Relaxed structures: Pm-3m RuAl(110) on P42/mnm CrO2(110)

3 cells of RuAl(110) on 2 of CrO2(110), with [001] along [001]; the film is strained by −1.4% and −2.2% in the plane and +1.4% along its normal. The learned potential PET-MAD placed the film on the substrate, for up to three pairs of terminations. DFT then relaxed up to 6 Å on each side of the interface, with the rest of the substrate held and the rest of the film rigid, and the same atoms of each slab alone.

The interface (18 Al, 16 Cr, 32 O and 18 Ru atoms), relaxed in r2SCAN+rVV10:
84
Lattice="2.9141 0 0 0 12.4628 0 0 0 38.4" pbc="T T F"
O 0 0 7.258
O 0 6.231 7.258
Cr 1.457 0 8.488
O 1.457 1.886 8.488
Cr 0 3.116 8.488
O 1.457 4.346 8.488
Cr 1.457 6.231 8.488
O 1.457 8.117 8.488
Cr 0 9.347 8.488
O 1.457 10.577 8.488
O 0 0 9.717
O 0 6.231 9.717
O 0 3.116 10.373
O 0 9.347 10.373
Cr 0 0 11.603
O 1.457 1.23 11.603
Cr 1.457 3.116 11.603
O 1.457 5.002 11.603
Cr 0 6.231 11.603
O 1.457 7.461 11.603
Cr 1.457 9.347 11.603
O 1.457 11.233 11.603
O 0 3.116 12.833
O 0 9.347 12.833
O 0 0 13.489
O 0 6.231 13.489
Cr 1.457 0 14.69
O 1.456 1.885 14.712
Cr 2.912 3.114 14.683
O 1.456 4.346 14.733
Cr 1.456 6.232 14.714
O 1.456 8.117 14.732
Cr 2.912 9.349 14.683
O 1.456 10.579 14.715
O 2.913 6.231 16.001
O 2.914 12.461 15.957
O 2.914 3.084 16.621
O 2.914 9.38 16.621
Cr 2.913 0 17.766
Cr 1.454 3.094 17.774
Cr 2.914 6.231 17.82
Cr 1.454 9.368 17.774
O 1.456 1.192 18.176
O 1.455 4.988 18.178
O 1.455 7.475 18.178
O 1.456 11.271 18.175
O 2.912 3.081 19.249
O 2.912 9.381 19.249
Ru 1.454 0 20.077
Ru 1.45 4.298 20.363
Ru 1.45 8.164 20.363
Al 2.911 1.934 20.605
Al 2.911 10.528 20.605
Al 2.912 6.231 20.821
Al 2.909 0 22.523
Ru 1.453 2.084 22.542
Ru 1.453 10.377 22.542
Al 2.91 4.136 22.612
Al 2.91 8.326 22.612
Ru 1.454 6.231 22.733
Ru 1.453 -0.001 24.688
Al 2.91 2.063 24.724
Ru 1.453 4.133 24.734
Ru 1.453 8.328 24.734
Al 2.91 10.398 24.724
Al 2.91 6.231 24.823
Al 2.91 0 26.867
Ru 1.453 2.077 26.883
Al 2.91 4.154 26.867
Ru 1.453 6.231 26.883
Al 2.91 8.308 26.867
Ru 1.453 10.386 26.883
Al 2.91 2.075 29.008
Ru 1.453 4.151 28.982
Al 2.91 6.229 29.008
Ru 1.453 8.306 28.982
Al 2.91 10.383 29.008
Ru 1.453 12.46 28.982
Ru 1.455 2.075 31.116
Al 2.911 4.152 31.088
Ru 1.455 6.229 31.116
Al 2.911 8.307 31.088
Ru 1.455 10.383 31.116
Al 2.911 12.461 31.088

The strained slab of Pm-3m RuAl(110) alone (18 Al and 18 Ru atoms), relaxed in r2SCAN+rVV10:
36
Lattice="2.9141 0 0 0 12.4628 0 0 0 24" pbc="T T F"
Al 2.535 2.074 6.662
Ru 1.078 4.151 6.698
Al 2.535 6.228 6.662
Ru 1.078 8.305 6.698
Al 2.535 10.382 6.662
Ru 1.078 12.46 6.698
Ru 1.078 2.073 8.801
Al 2.535 4.15 8.814
Ru 1.078 6.228 8.801
Al 2.535 8.305 8.814
Ru 1.078 10.382 8.801
Al 2.535 12.459 8.814
Al 2.535 2.074 10.925
Ru 1.078 4.151 10.93
Al 2.535 6.228 10.925
Ru 1.077 8.305 10.93
Al 2.535 10.382 10.925
Ru 1.078 12.459 10.93
Ru 1.078 2.075 13.07
Al 2.534 4.152 13.055
Ru 1.078 6.229 13.07
Al 2.534 8.306 13.055
Ru 1.078 10.383 13.07
Al 2.534 12.46 13.055
Al 2.535 2.072 15.196
Ru 1.078 4.149 15.17
Al 2.535 6.226 15.196
Ru 1.078 8.303 15.17
Al 2.535 10.381 15.196
Ru 1.078 12.457 15.17
Ru 1.08 2.072 17.304
Al 2.536 4.15 17.276
Ru 1.08 6.226 17.304
Al 2.536 8.304 17.276
Ru 1.08 10.381 17.304
Al 2.536 12.458 17.276
